Relaxed structures: Cmcm BaCu4S3(011) on I4/mmm La2O2Te(103)

1 cell of BaCu4S3(011) on 2 of La2O2Te(103), with [100] along [010]; the film is strained by +4.7% and +2.9% in the plane and −2.8% along its normal. The learned potential PET-MAD placed the film on the substrate, for up to three pairs of terminations. DFT then relaxed up to 6 Å on each side of the interface, with the rest of the substrate held and the rest of the film rigid, and the same atoms of each slab alone.

The interface (12 Ba, 48 Cu, 28 La, 28 O, 36 S and 14 Te atoms), relaxed in r2SCAN+rVV10:
166
Lattice="4.113 0 0 0 17.9745 0 0 0 57.6" pbc="T T F"
O 2.058 4.047 6.914
O 0.001 13.034 6.914
La 2.054 1.771 7.585
La 4.107 4.905 7.614
Te 2.05 7.929 7.581
La 4.11 10.758 7.585
La 2.051 13.893 7.614
Te 4.106 16.917 7.581
O 4.112 2.67 8.329
O 2.056 11.657 8.329
O 2.057 1.33 9.843
O 0.001 10.317 9.843
La 4.111 7.998 10.449
La 2.054 16.985 10.449
Te 2.057 5.098 10.524
Te 0 14.085 10.524
La 4.112 2.172 10.68
La 2.055 11.16 10.68
O 2.056 8.901 11.306
O 0 17.889 11.306
O 0 7.506 12.785
O 2.057 16.493 12.785
Te 2.057 2.307 13.533
La 0 5.225 13.46
Te 0 11.294 13.533
La 2.057 14.212 13.46
La 2.057 8.375 13.606
La 0 17.363 13.606
O 2.057 6.094 14.28
O 0 15.082 14.28
O 0 4.683 15.776
O 2.057 13.67 15.776
La 0 2.402 16.451
Te 0 8.47 16.523
La 2.057 11.389 16.451
Te 2.057 17.458 16.523
La 2.057 5.552 16.596
La 0 14.539 16.596
O 2.057 3.271 17.271
O 0 12.258 17.271
O 0 1.859 18.767
O 2.057 10.846 18.767
La 2.057 8.565 19.441
La 0 17.553 19.441
Te 0 5.647 19.514
Te 2.057 14.634 19.514
La 2.057 2.728 19.587
La 0 11.716 19.587
O 2.057 0.447 20.262
O 0 9.435 20.262
O 4.107 16.994 21.705
O 2.062 8.034 21.795
La 4.098 14.731 22.43
Te 0.015 2.906 22.52
La 2.068 5.745 22.498
La 2.054 17.876 22.543
La 0.005 8.907 22.585
Te 2.043 11.762 22.604
O 2.042 15.596 23.205
O 0.012 6.636 23.33
O 4.087 14.234 24.735
O 2.074 5.182 24.86
Te 0.011 0.095 25.17
La 2.074 2.881 25.512
La 4.085 12.097 25.571
La 2.025 15.201 25.577
La 0.023 6.002 25.662
Te 2.08 8.876 25.665
O 0.015 3.779 26.346
O 2.027 12.912 26.323
Cu 4.089 8.753 27.595
Cu 3.656 17.527 27.604
Cu 2.006 10.169 27.902
S 4.068 15.32 27.861
S 2.227 1.434 28.136
S 4.038 11.078 28.422
S 0.185 6.813 28.796
Cu 0.141 1.343 29.182
Ba 2.005 13.426 29.214
Cu 2.243 7.88 29.337
Ba 2.308 4.323 29.541
Cu 2.113 17.862 29.637
Cu 0.027 16.378 29.866
Cu 0.572 9.74 30.062
S 2.054 16.184 30.978
S 0.319 2.486 31.099
S 2.264 9.215 31.361
Cu 3.283 11.12 31.657
S 4.102 13.147 31.735
Cu 2.437 2.129 32.146
Cu 0.007 4.237 32.536
S 2.09 5.318 32.508
Cu 2.05 13.182 32.728
Ba 0.031 7.562 33.204
Ba 0.029 16.536 33.283
Cu 2.087 10.765 33.817
S 2.084 1.008 34.054
Cu 0.025 2.077 34.147
Cu 0.039 12.855 34.227
Cu 2.087 3.825 34.286
S 0.03 10.652 34.824
S 2.087 14.256 34.805
S 0.03 3.855 35.688
S 2.09 7.459 35.666
Cu 0.027 14.302 36.226
Cu 2.089 5.266 36.287
Cu 2.086 16.033 36.351
S 0.03 17.096 36.44
Cu 0.035 7.353 36.674
Ba 2.088 1.567 37.206
Ba 2.086 10.541 37.284
Cu 0.031 4.77 37.818
S 0.027 12.988 38.055
Cu 2.082 14.057 38.148
Cu 2.095 6.86 38.228
Cu 0.03 15.805 38.287
S 2.086 4.657 38.826
S 0.03 8.261 38.807
S 0.033 1.464 39.667
S 2.087 15.835 39.69
Cu 2.084 8.307 40.228
Cu 0.033 17.245 40.289
Cu 0.03 10.038 40.352
S 2.086 11.101 40.442
Cu 2.091 1.358 40.675
Ba 0.031 13.547 41.207
Ba 0.029 4.546 41.286
Cu 2.087 16.75 41.82
S 2.084 6.993 42.057
Cu 0.025 8.062 42.15
Cu 0.039 0.865 42.23
Cu 2.087 9.81 42.289
S 2.087 2.266 42.808
S 0.03 16.636 42.827
S 0.03 9.84 43.691
S 2.09 13.444 43.669
Cu 0.027 2.312 44.229
Cu 2.089 11.25 44.29
Cu 2.086 4.043 44.354
S 0.03 5.106 44.443
Cu 0.035 13.338 44.677
Ba 2.088 7.552 45.209
Ba 2.086 16.526 45.287
Cu 0.031 10.755 45.821
S 4.085 0.882 45.994
Cu 2.038 1.968 46.046
Cu 3.744 4.071 46.389
S 0.009 14.581 46.748
Cu 2.958 12.731 46.785
S 2.045 10.764 46.935
S 0.028 7.475 47.501
S 1.809 3.734 47.557
Cu 1.068 13.297 48.183
Cu 0.128 5.499 48.521
Cu 3.76 16.143 48.512
Cu 2.111 7.267 48.648
Ba 3.926 1.771 48.971
S 1.78 17.176 48.962
Ba 4.063 9.996 49.425
Cu 2.148 4.708 49.769
Cu 1.59 15.192 49.818
Cu 3.537 13.705 49.921
S 1.496 13.021 50.385
S 0.065 4.598 50.668
Cu 4.019 6.899 50.688
S 1.994 8.091 50.746

The strained slab of Cmcm BaCu4S3(011) alone (12 Ba, 48 Cu and 36 S atoms), relaxed in r2SCAN+rVV10:
96
Lattice="4.113 0 0 0 17.9745 0 0 0 38.4" pbc="T T F"
S 0.069 15.983 7.69
S 2.131 1.583 7.808
Cu 2.127 17.175 7.803
Cu 0.085 0.76 7.985
S 3.39 10.979 8.03
Cu 3.584 8.826 8.56
Cu 1.312 10.492 8.802
Ba 2.131 14.12 9.07
Ba 1.811 4.271 9.505
S 3.832 6.913 9.521
Cu 0.131 16.843 9.804
Cu 2.373 0.722 9.933
Cu 1.689 7.946 10.01
Cu 3.244 10.638 10.248
S 3.843 2.396 10.937
S 2.14 16.671 10.918
S 0.075 13.361 11.543
Cu 1.001 11.396 11.591
S 2.09 9.521 11.735
Cu 1.686 2.066 12.082
Cu 4.068 4.117 12.446
S 2 5.249 12.474
Cu 2.167 13.357 12.655
Ba 0.03 7.543 13.166
Ba 0.028 16.517 13.245
Cu 2.086 10.745 13.779
S 2.082 0.988 14.016
Cu 0.024 2.058 14.109
Cu 2.086 3.805 14.248
Cu 0.038 12.835 14.189
S 0.029 10.632 14.787
S 2.086 14.236 14.768
S 2.089 7.439 15.628
S 0.029 3.836 15.651
Cu 2.088 5.246 16.25
Cu 0.026 14.282 16.189
Cu 2.085 16.013 16.313
S 0.029 17.076 16.403
Cu 0.033 7.333 16.636
Ba 2.086 1.548 17.168
Ba 2.084 10.522 17.247
Cu 0.03 4.75 17.78
S 0.026 12.968 18.017
Cu 2.081 14.037 18.111
Cu 2.094 6.84 18.191
Cu 0.029 15.785 18.25
S 2.085 4.637 18.788
S 0.029 8.241 18.769
S 0.032 1.444 19.63
S 2.086 15.815 19.652
Cu 2.082 8.287 20.19
Cu 0.029 10.018 20.315
Cu 0.032 17.226 20.251
S 2.085 11.081 20.404
Cu 2.09 1.338 20.638
Ba 0.028 4.527 21.248
Ba 0.03 13.527 21.169
Cu 2.086 16.73 21.782
S 2.082 6.973 22.019
Cu 0.024 8.042 22.112
Cu 0.038 0.846 22.192
Cu 2.086 9.79 22.251
S 2.086 2.246 22.771
S 0.029 16.616 22.79
S 2.089 13.424 23.631
S 0.029 9.82 23.654
Cu 0.026 2.292 24.192
Cu 2.085 4.023 24.316
Cu 2.088 11.231 24.253
S 0.029 5.087 24.406
Cu 0.033 13.318 24.639
Ba 2.086 7.532 25.171
Ba 2.084 16.506 25.25
Cu 0.03 10.735 25.784
S 4.084 0.862 25.956
Cu 2.037 1.949 26.008
Cu 3.743 4.051 26.352
Cu 2.956 12.711 26.748
S 0.007 14.561 26.71
S 2.044 10.744 26.897
S 1.808 3.714 27.52
S 0.026 7.455 27.463
Cu 1.067 13.277 28.146
Cu 0.127 5.479 28.484
Cu 3.759 16.123 28.475
Cu 2.11 7.247 28.61
Ba 3.925 1.751 28.933
S 1.778 17.156 28.924
Ba 4.061 9.976 29.387
Cu 2.147 4.688 29.731
Cu 1.589 15.172 29.781
Cu 3.536 13.685 29.883
S 1.495 13.002 30.347
S 0.064 4.578 30.63
Cu 4.018 6.879 30.651
S 1.993 8.072 30.708
